Relaxed structures: R-3m RbHoO2(0001) on P63/mmc BN(0001)

4 cells of RbHoO2(0001) on 7 of BN(0001), with [11-20] along [5-4-10]; the film is strained by −3.9% and −3.9% in the plane and +2.0% along its normal. The learned potential PET-MAD placed the film on the substrate, for up to three pairs of terminations. DFT then relaxed up to 6 Å on each side of the interface, with the rest of the substrate held and the rest of the film rigid, and the same atoms of each slab alone.

The interface (42 B, 12 Ho, 42 N, 24 O and 12 Rb atoms), relaxed in r2SCAN+rVV10:
132
Lattice="-1.2511 6.5011 0 -5.0046 -4.3341 0 0 0 53.76" pbc="T T F"
B -4.988 -2.889 7.088
N -4.988 -1.444 7.087
N -2.486 -1.444 7.087
B -3.737 -0.722 7.088
B -1.234 -0.722 7.088
N -3.737 0.723 7.087
N -1.235 0.723 7.087
B -4.988 1.445 7.088
B -2.486 1.445 7.088
N -4.988 2.89 7.087
N -2.486 2.89 7.087
B -3.737 3.612 7.088
B -1.234 3.612 7.088
N -1.235 5.057 7.087
N -5.014 -2.898 10.411
B -5.014 -1.454 10.411
B -2.512 -1.454 10.411
N -3.763 -0.732 10.411
N -1.261 -0.731 10.411
B -3.763 0.713 10.411
B -1.261 0.713 10.411
N -5.014 1.436 10.411
N -2.512 1.436 10.411
B -5.014 2.88 10.411
B -2.512 2.88 10.411
N -3.763 3.603 10.411
N -1.261 3.603 10.411
B -1.261 5.047 10.411
B -5.005 -2.889 13.78
N -5.005 -1.445 13.78
N -2.502 -1.445 13.78
B -3.753 -0.722 13.78
B -1.251 -0.722 13.78
N -3.753 0.722 13.78
N -1.251 0.722 13.78
B -5.005 1.445 13.78
B -2.502 1.445 13.78
N -5.005 2.889 13.78
N -2.502 2.889 13.78
B -3.753 3.612 13.78
B -1.251 3.612 13.78
N -1.251 5.056 13.78
N -5.005 -2.889 17.015
B -5.005 -1.445 17.015
B -2.502 -1.445 17.015
N -3.753 -0.722 17.015
N -1.251 -0.722 17.015
B -3.753 0.722 17.015
B -1.251 0.722 17.015
N -5.005 1.445 17.015
N -2.502 1.445 17.015
B -5.005 2.889 17.015
B -2.502 2.889 17.015
N -3.753 3.612 17.015
N -1.251 3.612 17.015
B -1.251 5.056 17.015
B -5.003 -2.89 20.357
N -5.003 -1.445 20.357
N -2.501 -1.446 20.358
B -3.752 -0.723 20.357
B -1.25 -0.723 20.357
N -3.752 0.721 20.358
N -1.249 0.722 20.357
B -5.003 1.444 20.357
B -2.501 1.444 20.357
N -5.003 2.889 20.358
N -2.501 2.889 20.358
B -3.752 3.611 20.357
B -1.25 3.611 20.357
N -1.249 5.056 20.357
N -5.045 -2.878 23.699
B -5.046 -1.433 23.7
B -2.541 -1.433 23.698
N -3.793 -0.711 23.702
N -1.291 -0.711 23.697
B -3.794 0.734 23.697
B -1.291 0.734 23.701
N -5.045 1.456 23.701
N -2.543 1.456 23.704
B -5.046 2.901 23.7
B -2.541 2.901 23.702
N -3.794 3.623 23.708
N -1.291 3.623 23.697
B -1.292 5.067 23.7
Rb -3.242 -1.215 27.301
Rb -3.837 2.043 27.3
O -2.533 0.607 29.091
O -3.159 3.859 29.092
O -4.915 -1.536 29.199
O -5.536 1.715 29.194
Ho -1.2 -0.821 30.233
Ho -1.827 2.429 30.239
Ho -3.723 -2.992 30.396
Ho -4.349 0.259 30.396
O -3.053 -1.178 31.53
O -0.627 0.974 31.475
O -3.68 2.072 31.532
O -1.253 4.226 31.475
Rb -4.965 -1.546 33.609
Rb -2.463 0.621 33.609
Rb -5.591 1.705 33.609
Rb -3.089 3.872 33.609
O -3.714 -2.989 35.723
O -1.212 -0.822 35.723
O -4.34 0.261 35.723
O -1.838 2.428 35.723
Ho -3.089 -1.184 36.91
Ho -0.586 0.983 36.91
Ho -3.714 2.067 36.91
Ho -1.212 4.234 36.91
O -4.966 -1.545 38.098
O -2.463 0.622 38.098
O -5.591 1.706 38.098
O -3.089 3.873 38.098
Rb -3.714 -2.99 40.211
Rb -1.212 -0.823 40.211
Rb -4.34 0.26 40.211
Rb -1.837 2.427 40.211
O -3.122 -1.191 42.272
O -0.554 0.989 42.319
O -3.747 2.06 42.272
O -1.179 4.239 42.319
Ho -2.456 0.621 43.448
Ho -3.081 3.872 43.448
Ho -4.975 -1.548 43.591
Ho -5.6 1.702 43.591
O -1.262 -0.833 44.643
O -1.888 2.418 44.643
O -3.655 -2.979 44.733
O -4.281 0.271 44.733
Rb -2.973 -1.164 46.601
Rb -3.598 2.087 46.601

The strained slab of R-3m RbHoO2(0001) alone (12 Ho, 24 O and 12 Rb atoms), relaxed in r2SCAN+rVV10:
48
Lattice="-1.2511 6.5011 0 -5.0046 -4.3341 0 0 0 33.6" pbc="T T F"
Rb -3.232 -1.215 7.195
Rb -3.858 2.035 7.195
O -2.541 0.606 8.979
O -3.167 3.856 8.979
O -4.923 -1.538 9.084
O -5.549 1.713 9.084
Ho -1.21 -0.824 10.126
Ho -1.836 2.427 10.126
Ho -3.733 -2.995 10.284
Ho -4.359 0.256 10.284
O -3.063 -1.18 11.417
O -0.636 0.972 11.364
O -3.689 2.07 11.417
O -1.262 4.223 11.364
Rb -4.975 -1.549 13.499
Rb -2.473 0.618 13.499
Rb -5.601 1.701 13.499
Rb -3.098 3.868 13.499
O -3.724 -2.993 15.613
O -1.222 -0.826 15.613
O -4.35 0.258 15.613
O -1.847 2.425 15.613
Ho -3.098 -1.188 16.801
Ho -0.596 0.979 16.801
Ho -3.724 2.063 16.801
Ho -1.222 4.23 16.801
O -4.975 -1.548 17.989
O -2.473 0.619 17.989
O -5.601 1.702 17.989
O -3.099 3.869 17.989
Rb -3.724 -2.994 20.101
Rb -1.222 -0.827 20.101
Rb -4.349 0.257 20.101
Rb -1.847 2.424 20.101
O -3.131 -1.194 22.163
O -0.563 0.985 22.21
O -3.757 2.056 22.163
O -1.189 4.236 22.21
Ho -2.465 0.618 23.339
Ho -3.091 3.868 23.339
Ho -4.984 -1.552 23.482
Ho -5.61 1.698 23.482
O -1.272 -0.836 24.534
O -1.898 2.414 24.534
O -3.665 -2.983 24.624
O -4.29 0.268 24.624
Rb -2.982 -1.168 26.491
Rb -3.608 2.083 26.491
